Relaxed structures: amorphous SiO2/HfO2 with an oxide layer of 75% P and 25% Tl

Each slab has the added oxide between SiO2 below and HfO2 above. Learned potentials melted, quenched and relaxed it. DFT then relaxed only its middle, for up to 12 steps.

A slab (Hf24O112P6Si24Tl2), relaxed in r2SCAN:
168
Lattice="10.5 0 0 0 10.5 0 0 0 30" pbc="T T F"
O 3.696 0.195 5.182
O 1.957 2.213 5.22
O 0.95 10.071 5.269
O 6.264 9.827 5.383
Si 2.177 0.62 5.643
O 9.173 5.46 5.646
O 7.103 7.134 5.556
O 8.821 9.131 5.565
O 6.562 4.452 5.65
O 1.336 4.87 5.736
O 0.394 7.495 5.897
Si 5.102 0.3 6.039
O 3.919 3.954 5.995
Si 7.304 8.705 6.011
Si 2.313 3.588 6.086
Si 7.601 5.665 6.093
Si 10.387 9.056 6.053
O 5.554 1.892 6.159
Si 0.138 5.901 6.247
Si 5.445 3.518 6.453
O 2.238 0.575 7.251
O 4.855 10.169 7.523
O 2.057 3.175 7.634
O 6.982 8.707 7.624
O 10.259 9.547 7.596
O 7.612 5.646 7.715
O 0.058 5.784 7.862
O 5.776 3.847 8.043
Si 1.889 1.726 8.318
O 4.657 7.613 8.428
Si 5.565 8.991 8.389
O 0.335 1.472 8.715
Si 6.919 4.729 8.847
Si 10.296 10.442 8.925
O 2.942 1.495 9.482
Si 0.036 5.595 9.481
O 8.848 0.197 9.621
Si 4.821 6.567 9.7
O 7.585 3.63 9.779
O 10.043 4.084 9.771
O 3.774 5.349 9.787
O 6.267 5.861 9.772
O 5.783 9.635 9.865
O 0.81 9.725 9.994
O 9.462 6.641 10.185
O 1.393 5.596 10.38
Si 8.843 3.729 10.783
Si 2.747 4.899 10.963
O 4.754 7.423 11.046
Si 3.115 1.687 11.066
Si 8.701 0.76 11.151
O 2.859 3.293 11.268
Si 5.734 10.405 11.302
O 4.567 1.031 11.392
O 9.079 2.304 11.435
O 7.173 0.586 11.582
Si 0.891 10.118 11.574
Si 8.743 6.52 11.673
O 1.949 0.824 11.814
O 8.605 4.905 11.882
O 7.327 7.286 11.867
O 9.861 10.496 11.991
Si 5.793 7.675 12.267
O 3.06 5.562 12.414
O 1.29 8.826 12.481
O 5.625 9.281 12.492
O 9.758 7.128 12.772
O 5.163 6.795 13.466
Si 0.299 8.072 13.518
Si 4.03 5.678 13.702
O 4.774 4.274 14.017
O 4.623 1.795 14.26
O 10.011 9.298 14.271
O 1.071 7.203 14.621
P 4.882 3.042 14.994
O 3.165 6.02 15.024
O 7.08 7.952 15.013
O 10.173 1.034 15.392
Tl 5.529 9.991 15.462
P 9.715 10.009 15.586
O 6.154 3.146 15.805
P 2.072 6.844 15.79
O 8.284 10.068 15.995
O 3.681 3.322 16.063
O 7.105 5.707 16.145
O 8.583 2.889 16.3
P 7.047 7.228 16.305
O 2.662 8.037 16.434
P 9.787 2.056 16.596
O 1.343 5.863 16.7
O 10.487 9.375 16.733
O 0.55 2.874 16.762
O 5.747 7.589 17.137
O 8.247 7.613 17.276
Hf 7.171 4.135 17.418
P 3.978 3.315 17.631
O 9.552 1.148 17.83
Tl 2.35 10.205 17.766
O 5.118 4.258 17.934
O 4.382 1.872 17.989
O 9.215 4.962 18.019
Hf 0.727 4.458 18.091
Hf 8.78 9.453 18.121
O 7.017 10.319 18.136
O 2.696 3.727 18.31
O 7.243 2.585 18.877
O 6.837 5.827 18.932
Hf 5.572 7.494 19.132
Hf 5.805 0.956 19.191
O 10.137 7.962 19.224
Hf 8.705 6.418 19.32
O 4.689 9.507 19.386
O 10.447 3.106 19.554
O 7.434 8.248 19.723
Hf 8.872 1.757 19.836
O 1.093 5.474 19.798
O 4.148 6.422 19.947
O 9.588 10.316 19.977
O 7.253 0.648 20.634
O 1.975 9.972 20.793
O 4.697 1.142 20.909
Hf 0.299 8.837 20.878
O 9.106 5.477 20.959
Hf 2.666 5.739 21.016
Hf 10.47 4.117 21.324
Hf 3.883 9.931 21.268
Hf 7.343 9.344 21.437
O 9.126 2.548 21.648
O 1.792 7.427 21.613
O 5.487 8.531 21.651
O 1.954 4.016 21.768
O 9.014 8.323 21.772
O 0.177 0.78 23.261
O 3.673 0.781 23.259
O 7.178 0.781 23.26
O 0.178 6.03 23.258
O 3.681 6.032 23.26
O 7.182 6.031 23.256
O 0.181 3.309 23.458
O 3.682 3.308 23.46
O 7.184 3.309 23.457
O 0.181 8.558 23.454
O 3.681 8.56 23.454
O 7.179 8.559 23.451
Hf 1.93 2.197 23.745
Hf 5.433 2.198 23.744
Hf 8.931 2.196 23.746
Hf 1.931 7.447 23.741
Hf 5.43 7.447 23.739
Hf 8.93 7.447 23.739
Hf 0.181 4.782 24.846
Hf 3.682 4.782 24.846
Hf 7.184 4.786 24.844
Hf 0.179 10.033 24.844
Hf 3.679 10.034 24.844
Hf 7.179 10.031 24.843
O 1.928 0.828 25.218
O 5.427 0.829 25.216
O 8.929 0.829 25.221
O 1.932 6.078 25.214
O 5.433 6.079 25.213
O 8.93 6.082 25.217
O 1.93 3.636 25.273
O 5.434 3.639 25.27
O 8.932 3.64 25.27
O 1.93 8.887 25.266
O 5.43 8.887 25.267
O 8.928 8.888 25.263

A slab (Hf24O112P6Si24Tl2), relaxed in r2SCAN:
168
Lattice="10.5 0 0 0 10.5 0 0 0 30" pbc="T T F"
O 8.274 3.358 5.17
O 6.327 1.685 5.252
O 5.627 4.313 5.486
O 10.084 5.055 5.58
O 4.597 10.316 5.612
O 1.891 0.118 5.71
Si 6.782 3.162 5.742
O 0.167 2.249 5.885
Si 9.652 3.538 6.026
O 1.067 7.062 6.032
O 9.786 10.264 6.011
O 9.02 7.674 6.052
O 7.184 9.766 6.114
Si 5.993 0.391 6.179
O 3.303 5.57 6.327
O 3.271 8.268 6.252
Si 3.222 9.884 6.332
Si 0.534 0.724 6.414
Si 10.114 6.482 6.39
Si 8.67 9.215 6.542
Si 2.508 6.942 6.744
Si 4.653 4.762 6.751
O 6.888 3.154 7.37
O 4.352 3.371 7.588
O 9.363 3.619 7.609
O 5.704 0.952 7.703
O 5.41 5.811 7.717
O 3.261 10.345 7.884
O 0.81 0.624 8.043
O 9.987 6.098 7.982
Si 5.638 2.513 8.177
O 8.748 9.251 8.164
O 2.224 7.022 8.336
Si 9.175 4.836 8.648
O 6.569 7.898 8.662
Si 2.168 0.381 8.933
O 7.698 5.417 8.912
Si 6.348 6.304 8.917
Si 7.805 8.751 9.369
O 1.679 9.464 9.617
Si 2.145 7.919 9.732
O 5.648 2.674 9.771
O 10.028 4.248 9.887
O 2.526 1.52 9.987
O 7.501 10.153 10.115
O 5.641 6.051 10.343
O 8.412 7.744 10.515
O 3.555 8.065 10.553
O 1.135 7.206 10.778
O 5.249 9.931 11.155
Si 5.565 2.673 11.392
Si 9.939 4.373 11.478
Si 6.727 10.446 11.496
Si 2.73 1.373 11.603
O 8.637 5.282 11.667
Si 3.959 9.162 11.686
O 6.626 1.54 11.896
O 4.053 2.273 11.905
Si 5.782 5.703 11.916
Si 8.446 6.876 11.89
O 6.018 4.087 12.013
O 2.868 10.322 11.967
O 9.736 2.925 12.163
O 0.714 5.087 12.169
Si 0.847 6.71 12.29
O 1.408 1.833 12.41
O 6.928 6.738 12.529
O 4.373 5.919 12.674
O 9.836 7.288 12.693
O 7.41 9.76 12.763
O 4.228 8.467 13.1
P 0.101 2.176 13.26
O 2.051 6.988 13.349
O 9.741 0.952 13.555
Si 3.68 7.052 13.619
Hf 7.874 0.38 14.337
O 0.511 3.01 14.404
Tl 2.985 3.648 14.589
O 5.929 0.711 15.092
O 4.214 6.732 15.109
O 7.85 4.293 15.509
O 8.308 9.616 15.638
Tl 8.588 6.65 15.724
O 8.279 1.827 15.957
O 4.766 9.027 16.072
O 5.975 2.802 16.296
O 1.863 9.155 16.297
P 7.558 3.165 16.409
P 4.669 7.609 16.415
P 5.545 1.251 16.469
O 2.368 3.315 16.928
O 6.06 7.036 16.924
O 4.125 1.239 16.968
O 0.059 0.213 17.124
Hf 8.615 0.068 17.403
O 3.609 7.101 17.42
P 1.181 9.696 17.463
O 6.489 0.73 17.611
O 0.727 5.219 17.765
O 7.78 3.316 17.909
P 1.818 4.195 18.006
O 0.507 8.626 18.439
O 8.504 6.364 18.46
O 2.035 10.429 18.612
O 8.166 9.056 18.653
O 3.019 4.88 18.79
Hf 6.855 7.347 18.849
Hf 3.247 1.821 18.874
O 5.054 2.778 19.027
O 5.101 8.495 19.034
O 8.715 1.04 19.186
O 1.44 3.16 19.155
Hf 10.291 6.552 19.267
Hf 6.992 2.066 19.398
Hf 3.737 6.95 19.431
O 5.599 5.881 19.548
O 1.748 6.878 19.84
O 3.885 0.573 20.18
Hf 1.34 9.213 20.39
O 10.426 5.121 20.544
Hf 8.62 9.838 20.544
O 6.769 0.407 20.629
Hf 4.992 4.211 20.551
Hf 5.157 9.655 20.62
Hf 1.866 4.752 20.719
O 0.002 0.054 20.779
O 10.115 8.06 20.836
O 3.267 3.067 20.933
O 6.955 8.245 20.892
O 3.361 8.465 20.941
O 6.752 3.207 20.978
O 3.6 5.674 21.128
O 1.588 4.103 22.642
O 5.089 4.107 22.644
O 8.58 4.107 22.644
O 1.587 9.351 22.637
O 5.089 9.355 22.639
O 8.579 9.356 22.639
O 1.591 1.576 22.833
O 5.093 1.578 22.839
O 8.59 1.58 22.837
O 1.59 6.825 22.835
O 5.09 6.828 22.839
O 8.589 6.828 22.837
Hf 3.341 2.692 23.124
Hf 6.84 2.696 23.128
Hf 10.341 2.691 23.125
Hf 3.342 7.941 23.122
Hf 6.84 7.945 23.125
Hf 10.341 7.94 23.121
Hf 1.591 0.104 24.22
Hf 5.091 0.105 24.224
Hf 8.589 0.106 24.223
Hf 1.59 5.355 24.225
Hf 5.091 5.356 24.229
Hf 8.589 5.357 24.228
O 10.342 1.252 24.65
O 3.34 4.061 24.598
O 6.838 4.063 24.606
O 10.339 4.061 24.596
O 3.34 9.31 24.593
O 6.838 9.312 24.6
O 10.338 9.31 24.59
O 3.34 1.251 24.651
O 6.841 1.253 24.651
O 3.34 6.503 24.652
O 6.842 6.504 24.653
O 10.341 6.503 24.651

A slab (Hf24O112P6Si24Tl2), relaxed in r2SCAN:
168
Lattice="10.5 0 0 0 10.5 0 0 0 31" pbc="T T F"
O 10.432 10.447 5.483
O 2.629 0.649 5.584
O 0.204 5.222 5.581
O 7.85 9.579 5.606
O 2.8 4.302 5.7
O 0.784 2.546 5.761
O 5.471 4.987 5.812
O 8.093 5.905 5.772
O 9.876 7.841 5.934
O 6.049 7.687 5.965
O 5.212 10.276 5.98
Si 1.084 0.961 6.064
Si 1.238 4.073 6.162
Si 9.383 9.387 6.176
O 4.524 2.376 6.296
Si 6.55 6.152 6.279
Si 9.622 6.257 6.281
Si 4.257 4.004 6.396
Si 6.425 9.243 6.364
Si 4.026 0.804 6.452
O 1.032 0.646 7.652
O 1.184 4.244 7.774
O 9.28 9.691 7.781
O 6.723 6.075 7.873
O 9.85 6.064 7.9
O 3.598 0.367 7.985
O 4.113 4.438 7.953
O 6.734 9.429 7.966
Si 8.024 10.09 8.729
Si 2.177 0.593 8.774
O 7.815 1.216 8.82
Si 0.467 5.274 8.794
O 5.628 2.714 9.099
O 7.863 3.908 9.195
Si 7.152 5.397 9.286
O 2.114 2.069 9.4
Si 4.725 4.049 9.38
Si 7.146 2.47 9.543
O 1.527 6.338 9.477
O 1.851 10.013 9.921
O 5.72 5.148 10.004
O 10.444 4.424 10.102
O 8.274 9.544 10.215
O 7.988 6.351 10.291
O 3.519 3.974 10.442
Si 2.724 2.621 10.777
Si 2.005 6.671 11.01
O 7.045 2.022 11.072
O 3.836 1.547 11.197
O 3.611 6.894 11.154
O 4.65 9.399 11.245
Si 1.431 9.647 11.447
Si 0.488 4.212 11.634
O 1.375 8.051 11.557
Si 8.832 9.541 11.739
O 1.481 2.927 11.759
Si 7.631 6.767 11.835
O 10.391 10.059 11.802
O 6.122 7.306 11.894
Si 4.645 7.897 11.907
O 1.372 5.531 11.986
Si 4.153 0.233 12.053
O 8.636 7.995 12.25
Si 6.96 1.369 12.532
O 2.567 10.3 12.463
O 7.983 0.103 12.624
O 9.805 3.938 12.709
O 7.716 5.427 12.771
O 5.472 0.757 12.913
O 7.533 2.651 13.371
Si 8.341 4.06 13.399
O 4.191 8.202 13.431
O 4.404 3.525 13.891
Tl 1.005 9.627 14.931
O 8.473 4.281 15.04
P 3.87 8.155 14.972
O 2.485 7.577 15.124
P 4.672 3.227 15.292
O 3.86 9.636 15.437
O 6.257 3.284 15.623
O 4.982 7.344 15.594
Tl 1.056 5.632 15.82
O 7.518 8.246 15.827
O 4.121 1.956 15.906
O 10.005 7.641 15.905
P 7.439 4.14 16.22
O 4.175 4.435 16.23
P 8.862 8.371 16.543
O 7 5.496 16.658
O 9.234 9.871 16.713
Hf 4.418 0.243 17.147
O 8.043 3.314 17.339
Hf 6.206 7.439 17.25
O 6.126 1.109 17.434
O 0.968 1.916 17.42
O 5.328 9.112 17.658
P 4.265 4.671 17.798
O 1.437 9.606 17.882
Hf 10.416 0.378 18.024
O 4.607 6.123 17.958
O 8.466 7.804 17.975
O 2.906 4.216 18.334
O 5.285 3.734 18.467
O 1.158 6.542 18.535
Hf 6.995 2.124 18.779
O 3.394 0.919 18.851
Hf 1.952 2.47 19.028
O 8.616 0.961 19.077
O 3.522 8.241 19.442
O 6.562 7.47 19.455
Hf 1.629 8.503 19.474
O 0.677 4.14 19.698
P 0.734 5.686 19.72
O 10.085 9.128 19.803
O 0.601 1.208 19.874
O 9.712 5.979 19.949
Hf 8.444 7.801 20.099
O 5.586 1.709 20.223
O 7.142 3.828 20.213
Hf 4.921 7.519 20.549
Hf 5.071 3.752 20.75
O 4.471 5.577 20.652
Hf 3.987 0.519 20.855
Hf 9.45 0.505 20.923
O 1.529 6.271 20.898
O 3.138 2.556 20.992
Hf 8.85 4.28 21.101
O 2.108 9.745 21.07
O 8.002 9.51 21.213
O 5.149 9.504 21.317
O 7.922 6.172 21.445
O 8.964 2.309 21.458
O 5.588 7.482 22.532
O 0.179 4.377 22.561
O 0.276 0.698 22.674
O 5.59 4.197 22.668
O 5.606 0.893 22.809
O 2.872 4.397 22.811
O 0.318 7.834 22.759
O 2.794 7.859 22.752
O 2.812 0.741 22.897
Hf 1.972 2.604 23.039
Hf 6.798 9.554 23.045
O 8.067 4.097 23.101
Hf 1.765 6.059 23.057
Hf 1.683 9.555 23.121
Hf 7.008 5.924 23.228
O 8.043 7.949 23.272
O 8.117 0.465 23.697
Hf 6.919 2.402 24.187
Hf 4.282 7.832 24.166
Hf 9.646 4.283 24.285
Hf 4.401 4.533 24.32
Hf 9.704 7.624 24.323
Hf 4.334 0.645 24.419
Hf 9.879 0.946 24.418
O 3.558 2.61 24.489
O 0.642 2.608 24.564
O 0.451 6.035 24.627
O 5.63 6.362 24.602
O 5.577 9.368 24.614
O 8.511 5.975 24.745
O 3.138 6.15 24.655
O 3.027 9.492 24.728
O 0.05 9.52 24.771
O 8.729 2.555 25.127
O 6.09 3.888 25.106
O 5.859 1.336 25.426

A slab (Hf24O112P6Si24Tl2), relaxed in r2SCAN:
168
Lattice="10.5 0 0 0 10.5 0 0 0 30" pbc="T T F"
O 8.019 7.15 5.167
O 6.321 9.27 5.272
O 5.318 6.712 5.419
O 8.17 0.663 5.622
O 4.869 4.063 5.56
Si 6.573 7.713 5.745
O 5.598 1.404 5.794
O 0.346 6.641 5.814
O 3.066 2.214 5.972
Si 6.651 0.181 6.059
O 2.818 5.676 6.066
O 0.367 1.914 6.21
Si 4.449 5.534 6.16
Si 9.285 6.987 6.206
Si 4.62 2.615 6.292
O 8.524 3.012 6.391
Si 9.27 1.555 6.487
O 1.88 10.378 6.537
Si 1.857 1.486 6.769
Si 1.638 6.504 6.816
O 9.398 8.479 6.858
O 8.886 5.684 7.088
O 2.342 7.92 7.136
O 6.735 7.722 7.365
Si 8.494 4.187 7.504
O 6.513 10.289 7.657
O 9.37 0.597 7.811
O 4.791 5.529 7.755
Si 1.972 9.331 7.771
O 4.869 2.918 7.894
Si 9.541 9.507 8.114
O 7.057 4.287 8.204
O 1.124 5.967 8.283
O 2.27 1.735 8.357
O 9.59 3.572 8.532
Si 5.484 4.293 8.549
Si 6.81 8.898 8.475
O 0.569 9.319 8.607
O 3.149 9.835 8.763
O 8.327 9.02 9.074
Si 2.905 0.747 9.492
O 5.741 8.909 9.689
Si 1.441 5.846 9.855
Si 9.836 3.855 10.138
O 5.221 4.404 10.134
O 2.645 4.788 10.133
O 4.356 0.822 10.223
O 0.061 5.279 10.446
O 1.776 0.562 10.616
O 1.901 7.243 10.565
O 0.354 2.734 10.687
Si 4.992 9.876 10.766
O 8.473 3.87 10.969
Si 3.976 4.844 11.063
O 3.79 8.976 11.442
Si 0.938 1.539 11.559
O 4.12 6.35 11.651
Si 3.061 7.571 11.658
O 5.977 10.346 11.923
O 8.551 9.28 12.082
O 10.178 0.74 12.173
O 7.06 2.241 12.287
O 3.811 3.867 12.329
Si 7.862 3.641 12.457
O 1.977 2.011 12.706
O 0.465 8.995 12.808
P 9.604 9.936 12.83
Si 6.184 1.073 12.952
Si 3.385 2.596 13.219
O 7.079 4.787 13.152
O 2.354 7.55 13.177
O 4.633 1.596 13.29
O 9.309 3.34 13.4
P 1.123 8.129 13.915
O 6.87 0.558 14.278
O 0.164 6.977 14.291
O 9.447 10.273 14.306
O 3.068 3.053 14.767
Tl 5.478 5.012 14.828
O 5.822 7.618 14.78
P 9.608 3.403 14.903
O 8.22 7.071 15.043
O 0.617 2.996 15.103
O 1.505 8.932 15.114
Tl 4.467 9.811 15.113
O 9.48 4.848 15.426
O 1.878 5.197 15.462
Si 9.653 6.48 15.509
P 1.969 3.749 15.641
O 8.753 2.464 15.696
P 6.952 7.686 15.749
Hf 8.202 0.386 15.831
O 7.331 9.082 16.24
O 2.656 0.642 16.616
O 6.289 1.118 16.705
O 9.834 10.384 16.899
O 6.663 6.838 17.003
O 10.003 6.968 16.975
Hf 1.241 9.808 17.048
O 2.191 3.26 17.075
O 2.31 8.271 17.805
P 5.946 1.265 18.167
Hf 2.993 1.766 18.22
O 5.098 2.567 18.38
O 4.774 0.271 18.623
O 1.473 0.541 18.778
O 4.64 5.575 18.809
O 7.287 0.95 18.882
O 8.176 5.543 18.87
O 1.175 5.907 18.998
Hf 6.431 6.747 19.024
Hf 9.823 6.865 18.996
Hf 3.03 7.021 19.154
O 4.938 8.073 19.385
O 10.482 8.687 19.394
O 7.882 8.178 19.53
O 2.811 3.256 19.813
O 9.989 3.373 20.113
Hf 8.106 10.032 20.232
Hf 4.715 4.232 20.309
O 6.492 3.305 20.437
Hf 8.229 4.27 20.433
Hf 1.167 4.419 20.375
Hf 4.458 9.712 20.44
Hf 1.153 9.92 20.405
O 2.69 8.493 20.506
O 6.346 5.797 20.848
O 9.832 0.353 20.87
O 2.966 0.524 20.862
O 2.963 5.658 20.881
O 9.868 5.85 20.87
O 6.307 10.483 20.936
O 1.13 4.515 22.505
O 4.626 4.517 22.508
O 8.135 4.519 22.507
O 1.126 9.766 22.5
O 4.635 9.767 22.501
O 8.13 9.769 22.5
O 1.134 1.794 22.688
O 4.629 1.795 22.694
O 8.132 1.794 22.694
O 1.131 7.041 22.698
O 4.63 7.043 22.696
O 8.129 7.043 22.696
Hf 2.88 0.677 22.979
Hf 6.38 0.678 22.982
Hf 9.882 0.675 22.98
Hf 2.88 5.924 22.99
Hf 6.379 5.927 22.987
Hf 9.88 5.925 22.99
Hf 1.133 3.259 24.086
Hf 4.63 3.26 24.089
Hf 8.133 3.26 24.087
Hf 1.13 8.51 24.085
Hf 4.631 8.511 24.084
Hf 8.13 8.514 24.085
O 2.878 9.801 24.447
O 2.88 2.107 24.514
O 6.38 2.113 24.51
O 9.884 2.11 24.507
O 2.876 4.55 24.464
O 6.381 4.553 24.458
O 9.885 4.553 24.465
O 2.883 7.361 24.516
O 6.379 7.364 24.514
O 9.879 7.363 24.513
O 6.382 9.806 24.456
O 9.88 9.804 24.455

A slab (Hf24O112P6Si24Tl2), relaxed in r2SCAN:
168
Lattice="10.5 0 0 0 10.5 0 0 0 30" pbc="T T F"
O 5.676 0.878 5.129
O 5.989 3.707 5.261
O 4.788 8.552 5.345
O 7.83 5.786 5.536
O 5.156 6.067 5.891
Si 5.198 10.013 5.948
Si 5.959 2.256 6.011
Si 6.423 5.077 6.037
O -0.001 6.681 5.984
O 2.629 6.923 6.023
Si 4.192 7.309 6.251
O 2.158 2.069 6.405
O 1.403 4.589 6.4
Si 8.938 6.659 6.391
O 8.448 8.192 6.384
O 8.978 0.225 6.619
O 7.445 2.252 6.634
O 3.774 10.405 6.617
Si 1.363 6.176 6.723
O 10.113 2.678 6.927
O 6.44 9.789 6.969
O 4.737 2.256 7.111
Si 1.163 3.161 7.087
Si 3.377 1.341 7.201
Si 8.837 1.728 7.231
Si 8.029 9.513 7.177
O 6.666 4.734 7.631
O 4.245 7.67 7.848
O 8.926 6.031 7.902
O 1.363 6.406 8.351
O 6.693 7.176 8.472
O 1.645 3.34 8.642
Si 7.486 5.762 8.585
O 2.813 1.052 8.698
O 8.643 1.626 8.839
O 8.263 9.516 8.787
Si 5.213 7.354 9.089
Si 8.584 0.267 9.749
Si 2.341 2.318 9.671
O 4.765 6.047 9.909
O 7.76 5 9.965
Si 1.076 6.476 9.955
O 5.367 8.562 10.164
O 3.663 2.976 10.294
O 10.323 5.553 10.392
O 0.812 8.02 10.424
O 9.945 10.304 10.497
O 7.415 0.417 10.84
O 2.337 5.926 10.825
O 1.273 2.159 10.874
Si 9.008 4.83 10.988
O 9.384 3.279 11.3
Si 3.881 6.001 11.282
Si 10.255 8.907 11.282
O 8.917 7.992 11.407
O 5.674 2.208 11.691
Si 4.284 3.075 11.79
Si 5.377 8.453 11.787
Si 6.406 0.807 11.998
Si 0.208 2.617 12.006
O 4.397 4.689 12.092
O 4.16 7.399 12.114
O 5.306 10.055 12.228
O 8.418 5.58 12.31
O 6.656 7.727 12.496
Si 8.17 7.161 12.563
O 0.108 9.233 12.815
O 10.444 1.32 12.885
O 3.36 2.382 12.885
O 0.633 3.834 13.065
O 7.245 0.958 13.4
O 2.18 10.402 13.6
Si 0.577 0.036 13.682
O 8.814 7.355 14.057
Hf 3.768 0.927 14.174
O 5.52 2.396 14.564
P 0.35 3.943 14.617
O 10.39 5.508 14.72
P 6.471 1.226 14.777
O 5.523 0.028 14.945
O 9.684 3.093 15.035
O 10.461 0.189 15.187
O 1.649 3.715 15.324
P 9.377 6.578 15.292
Tl 4.849 5.04 15.493
O 2.873 1.242 15.776
O 7.523 1.405 15.847
O 8.264 6.057 16.163
O 10.126 7.588 16.173
O 2.748 6.511 16.409
Hf 9.477 1.368 16.459
O 7.552 9.033 16.773
Tl 2.406 9.192 16.798
O 4.972 8.71 17.027
Hf 2.272 2.481 17.128
O 4.083 3.284 17.317
O 0.26 2.588 17.418
P 6.26 9.089 17.633
O 1.284 4.906 17.687
P 2.322 6.043 17.745
Hf 8.767 7.629 17.78
O 9.343 0.394 18.158
O 2.258 0.795 18.377
O 6.202 10.401 18.479
O 8.646 3.333 18.601
O 3.553 5.482 18.592
O 6.741 7.932 18.681
O 9.38 5.937 18.805
O 1.826 7.081 18.808
Hf 0.144 3.859 19.095
O 2.209 3.178 19.323
Hf 4.264 3.551 19.265
O 6.269 3.081 19.382
O 9.612 8.494 19.391
P 7.748 3.184 19.813
Hf 9.494 0.195 20.106
Hf 2.081 1.236 20.24
O 0.152 2.045 20.153
Hf 5.958 0.78 20.317
O 4.171 1.775 20.271
O 7.926 1.756 20.422
Hf 2.875 6.213 20.466
Hf 9.669 6.788 20.541
O 4.355 7.356 20.613
O 0.758 5.204 20.707
Hf 6.173 8.036 20.701
O 8.018 4.285 20.81
O 0.842 10.132 20.833
O 4.133 4.694 20.908
O 7.828 7.031 20.94
O 4.838 9.779 20.881
O 7.615 9.828 20.864
O 2.59 0.757 22.516
O 6.089 0.761 22.517
O 9.582 0.762 22.517
O 2.591 6.007 22.515
O 6.088 6.01 22.515
O 9.582 6.011 22.516
O 2.594 3.482 22.707
O 6.095 3.484 22.713
O 9.594 3.486 22.713
O 2.595 8.732 22.709
O 6.095 8.735 22.713
O 9.593 8.736 22.713
Hf 0.844 4.598 22.999
Hf 4.344 4.599 23
Hf 7.843 4.601 23.002
Hf 0.845 9.848 23
Hf 4.345 9.849 23.001
Hf 7.843 9.851 23.004
Hf 2.594 2.012 24.1
Hf 6.094 2.013 24.102
Hf 9.593 2.015 24.102
Hf 2.595 7.261 24.098
Hf 6.094 7.262 24.101
Hf 9.593 7.265 24.101
O 0.841 0.719 24.47
O 4.345 0.719 24.472
O 7.839 0.722 24.477
O 0.847 3.16 24.526
O 4.342 3.16 24.527
O 7.845 3.164 24.528
O 0.841 5.969 24.468
O 4.344 5.968 24.471
O 7.839 5.971 24.474
O 0.847 8.41 24.525
O 4.343 8.41 24.527
O 7.845 8.413 24.529
